Relaxed structures: P63/mmc Sr(0001) on Cmcm ZrSi2(010)

5 cells of Sr(0001) on 6 of ZrSi2(010), with [1-100] along [100]; the film is strained by +2.8% and −0.6% in the plane and −0.4% along its normal. The learned potential PET-MAD placed the film on the substrate, for up to three pairs of terminations. DFT then relaxed up to 6 Å on each side of the interface, with the rest of the substrate held and the rest of the film rigid, and the same atoms of each slab alone.

The interface (Si48Sr20Zr24), relaxed in r2SCAN+rVV10:
92
Lattice="0 7.3641 0 -10.9909 -3.682 0 0 0 40.32" pbc="T T F"
Zr -8.247 -0.001 7.317
Zr -4.583 -0.001 7.317
Zr -0.92 -0.001 7.317
Zr -8.247 3.681 7.317
Zr -4.583 3.681 7.317
Zr -0.92 3.681 7.317
Si -10.077 -1.844 7.655
Si -6.413 -1.844 7.655
Si -10.077 1.838 7.655
Si -6.413 1.838 7.655
Si -2.75 1.838 7.655
Si -2.75 5.52 7.655
Si -8.244 -1.842 9.342
Si -8.244 1.84 9.342
Si -4.581 1.84 9.342
Si -0.917 1.84 9.342
Si -4.581 5.522 9.342
Si -0.917 5.522 9.342
Zr -10.076 -0.002 10.249
Zr -6.413 -0.002 10.249
Zr -2.749 -0.002 10.249
Zr -10.076 3.68 10.249
Zr -6.413 3.68 10.249
Zr -2.749 3.68 10.249
Si -10.075 -1.841 12.361
Si -6.411 -1.841 12.361
Si -8.243 0 12.363
Si -4.58 0 12.363
Si -0.916 0 12.363
Si -10.075 1.841 12.361
Si -6.411 1.841 12.361
Si -2.748 1.841 12.361
Si -8.243 3.682 12.363
Si -4.58 3.682 12.363
Si -0.916 3.682 12.363
Si -2.748 5.523 12.361
Zr -8.243 -1.841 14.499
Zr -8.243 1.841 14.499
Zr -4.58 1.841 14.499
Zr -0.916 1.841 14.499
Zr -4.58 5.523 14.499
Zr -0.916 5.523 14.499
Si -10.075 0 15.294
Si -6.411 0 15.294
Si -2.748 0 15.294
Si -10.075 3.682 15.294
Si -6.411 3.682 15.294
Si -2.748 3.682 15.294
Si -4.575 0 16.84
Si -0.915 0 16.834
Si -8.246 3.682 16.84
Si -8.238 -0.001 16.853
Si -4.584 3.683 16.852
Si -0.915 3.682 16.857
Zr -10.077 -1.835 17.6
Zr -6.411 -1.841 17.614
Zr -10.074 1.835 17.597
Zr -6.41 1.841 17.609
Zr -2.747 1.847 17.599
Zr -2.745 5.517 17.6
Si -2.721 0.001 19.634
Si -10.098 3.682 19.631
Si -6.376 0 19.759
Si -6.442 3.681 19.753
Si -8.255 -1.861 19.907
Si -10.051 0.003 19.873
Si -4.571 1.825 19.881
Si -0.922 1.808 19.918
Si -8.249 1.859 19.879
Si -2.769 3.682 19.872
Si -4.564 5.544 19.905
Si -0.905 5.558 19.912
Sr -7.728 0.008 22.491
Sr -3.31 0.005 22.505
Sr -9.545 3.683 22.506
Sr -5.113 3.683 22.491
Sr -0.922 3.694 22.502
Sr -5.357 1.13 26.133
Sr -0.945 1.117 26.084
Sr -7.521 4.811 26.131
Sr -9.742 1.125 26.169
Sr -3.138 4.806 26.168
Sr -7.529 0.096 29.689
Sr -3.132 0.096 29.689
Sr -9.727 3.778 29.689
Sr -5.33 3.778 29.689
Sr -0.934 3.778 29.689
Sr -7.525 -2.434 33.115
Sr -9.723 1.248 33.115
Sr -5.327 1.248 33.115
Sr -0.931 1.248 33.115
Sr -3.129 4.93 33.115

The strained slab of P63/mmc Sr(0001) alone (Sr20), relaxed in r2SCAN+rVV10:
20
Lattice="0 7.3641 0 -10.9909 -3.682 0 0 0 24" pbc="T T F"
Sr -7.525 0.012 6.821
Sr -3.129 0.012 6.821
Sr -9.723 3.694 6.821
Sr -5.327 3.694 6.821
Sr -0.931 3.694 6.821
Sr -9.731 1.151 10.245
Sr -5.335 1.151 10.245
Sr -0.939 1.151 10.245
Sr -7.533 4.833 10.245
Sr -3.137 4.833 10.245
Sr -7.527 0.074 13.753
Sr -3.131 0.074 13.753
Sr -9.725 3.756 13.753
Sr -5.329 3.756 13.753
Sr -0.932 3.756 13.753
Sr -7.524 -2.456 17.179
Sr -9.722 1.226 17.179
Sr -5.325 1.226 17.179
Sr -0.929 1.226 17.179
Sr -3.127 4.908 17.179

The interface (Si48Sr20Zr24), relaxed in r2SCAN+rVV10:
92
Lattice="0 7.3641 0 -10.9909 -3.682 0 0 0 40.32" pbc="T T F"
Si -8.246 -1.843 7.134
Si -8.246 1.839 7.134
Si -4.582 1.839 7.134
Si -0.919 1.839 7.134
Si -4.582 5.521 7.134
Si -0.919 5.521 7.134
Zr -10.078 -0.001 7.722
Zr -6.414 -0.001 7.722
Zr -2.751 -0.001 7.722
Zr -10.078 3.681 7.722
Zr -6.414 3.681 7.722
Zr -2.751 3.681 7.722
Si -10.075 -1.84 9.836
Si -6.412 -1.84 9.836
Si -8.245 0.001 9.839
Si -4.581 0.001 9.839
Si -0.918 0.001 9.839
Si -10.075 1.842 9.836
Si -6.412 1.842 9.836
Si -2.748 1.842 9.836
Si -8.245 3.683 9.839
Si -4.581 3.683 9.839
Si -0.918 3.683 9.839
Si -2.748 5.524 9.836
Zr -8.243 -1.841 11.987
Zr -8.243 1.841 11.987
Zr -4.58 1.841 11.987
Zr -0.916 1.841 11.987
Zr -4.58 5.523 11.987
Zr -0.916 5.523 11.987
Si -10.075 0 12.782
Si -6.411 0 12.782
Si -2.748 0 12.782
Si -10.075 3.682 12.782
Si -6.411 3.682 12.782
Si -2.748 3.682 12.782
Si -8.243 0 14.323
Si -4.58 0 14.323
Si -0.916 0 14.323
Si -8.243 3.682 14.323
Si -4.58 3.682 14.323
Si -0.916 3.682 14.323
Zr -10.075 -1.841 15.118
Zr -6.411 -1.841 15.118
Zr -10.075 1.841 15.118
Zr -6.411 1.841 15.118
Zr -2.748 1.841 15.118
Zr -2.748 5.523 15.118
Si -8.249 -1.819 17.276
Si -10.082 0.018 17.26
Si -6.396 0.007 17.275
Si -2.748 0 17.303
Si -0.917 1.85 17.29
Si -8.233 1.859 17.277
Si -4.575 1.851 17.291
Si -10.089 3.689 17.28
Si -6.397 3.697 17.268
Si -2.745 3.696 17.282
Si -4.584 5.536 17.296
Si -0.913 5.529 17.295
Zr -4.603 -0.057 19.441
Zr -0.914 -0.068 19.444
Zr -8.267 0.026 19.362
Zr -8.216 3.7 19.366
Zr -0.915 3.744 19.415
Zr -4.563 3.757 19.421
Si -10.112 -1.83 19.734
Si -6.363 1.865 19.792
Si -2.747 1.853 19.773
Si -9.901 1.925 20.642
Si -6.605 -1.732 20.681
Si -2.752 5.567 20.715
Sr -9.247 -2.683 22.637
Sr -2.785 0.846 22.725
Sr -7.271 0.984 22.659
Sr -4.841 4.656 22.947
Sr -0.669 4.678 22.949
Sr -7.18 -1.362 26.383
Sr -9.344 2.319 26.384
Sr -4.964 2.278 26.399
Sr -0.566 2.275 26.387
Sr -2.769 5.999 26.506
Sr -9.358 -2.359 29.974
Sr -7.16 1.323 29.974
Sr -2.764 1.323 29.974
Sr -4.962 5.005 29.974
Sr -0.566 5.005 29.974
Sr -7.157 -1.207 33.4
Sr -9.355 2.475 33.4
Sr -4.959 2.475 33.4
Sr -0.563 2.475 33.4
Sr -2.761 6.157 33.4

The interface (Si48Sr20Zr24), relaxed in r2SCAN+rVV10:
92
Lattice="0 7.3641 0 -10.9909 -3.682 0 0 0 40.32" pbc="T T F"
Si -10.08 -1.846 7.28
Si -6.416 -1.846 7.28
Si -8.241 0.001 7.282
Si -4.578 0.001 7.282
Si -0.914 0.001 7.282
Si -10.08 1.836 7.28
Si -6.416 1.836 7.28
Si -2.753 1.836 7.28
Si -8.241 3.683 7.282
Si -4.578 3.683 7.282
Si -0.914 3.683 7.282
Si -2.753 5.518 7.28
Zr -8.245 -1.844 9.454
Zr -8.245 1.838 9.454
Zr -4.581 1.838 9.454
Zr -0.917 1.838 9.454
Zr -4.581 5.52 9.454
Zr -0.917 5.52 9.454
Si -10.076 -0.002 10.196
Si -6.413 -0.002 10.196
Si -2.749 -0.002 10.196
Si -10.076 3.68 10.196
Si -6.413 3.68 10.196
Si -2.749 3.68 10.196
Si -8.243 0 11.755
Si -4.58 0 11.755
Si -0.916 0 11.755
Si -8.243 3.682 11.755
Si -4.58 3.682 11.755
Si -0.916 3.682 11.755
Zr -10.075 -1.841 12.55
Zr -6.411 -1.841 12.55
Zr -10.075 1.841 12.55
Zr -6.411 1.841 12.55
Zr -2.748 1.841 12.55
Zr -2.748 5.523 12.55
Si -8.243 -1.841 14.688
Si -10.075 0 14.686
Si -6.411 0 14.686
Si -2.748 0 14.686
Si -8.243 1.841 14.688
Si -4.58 1.841 14.688
Si -0.916 1.841 14.688
Si -10.075 3.682 14.686
Si -6.411 3.682 14.686
Si -2.748 3.682 14.686
Si -4.58 5.523 14.688
Si -0.916 5.523 14.688
Zr -4.571 -0.046 16.82
Zr -0.924 0.048 16.821
Zr -8.242 0.051 16.8
Zr -8.243 3.631 16.801
Zr -0.925 3.636 16.821
Zr -4.57 3.731 16.822
Si -9.987 -1.838 17.682
Si -6.499 -1.835 17.684
Si -10.181 1.841 17.744
Si -6.303 1.84 17.744
Si -2.866 1.841 17.78
Si -2.63 5.525 17.778
Si -8.242 1.844 19.113
Si -0.899 1.847 19.143
Si -4.595 5.525 19.142
Si -4.673 1.848 19.707
Si -0.817 5.522 19.708
Zr -9.958 -0.107 19.796
Zr -6.516 -0.105 19.801
Zr -2.745 0.001 19.832
Zr -2.746 3.685 19.835
Zr -9.969 3.794 19.784
Zr -6.524 3.796 19.783
Si -8.243 -1.846 21.086
Sr -8.245 1.965 22.49
Sr -0.126 1.832 22.608
Sr -5.365 5.494 22.614
Sr -1.36 5.519 22.749
Sr -4.134 1.831 22.75
Sr -8.257 -0.755 25.827
Sr -3.807 -0.675 26.242
Sr -10.431 2.968 26.244
Sr -6.084 2.964 26.247
Sr -1.717 3.009 26.234
Sr -10.455 -1.698 29.715
Sr -6.059 -1.698 29.715
Sr -8.257 1.984 29.715
Sr -3.86 1.984 29.715
Sr -1.662 5.666 29.715
Sr -8.253 -0.546 33.141
Sr -3.857 -0.546 33.141
Sr -10.452 3.136 33.141
Sr -6.055 3.136 33.141
Sr -1.659 3.136 33.141
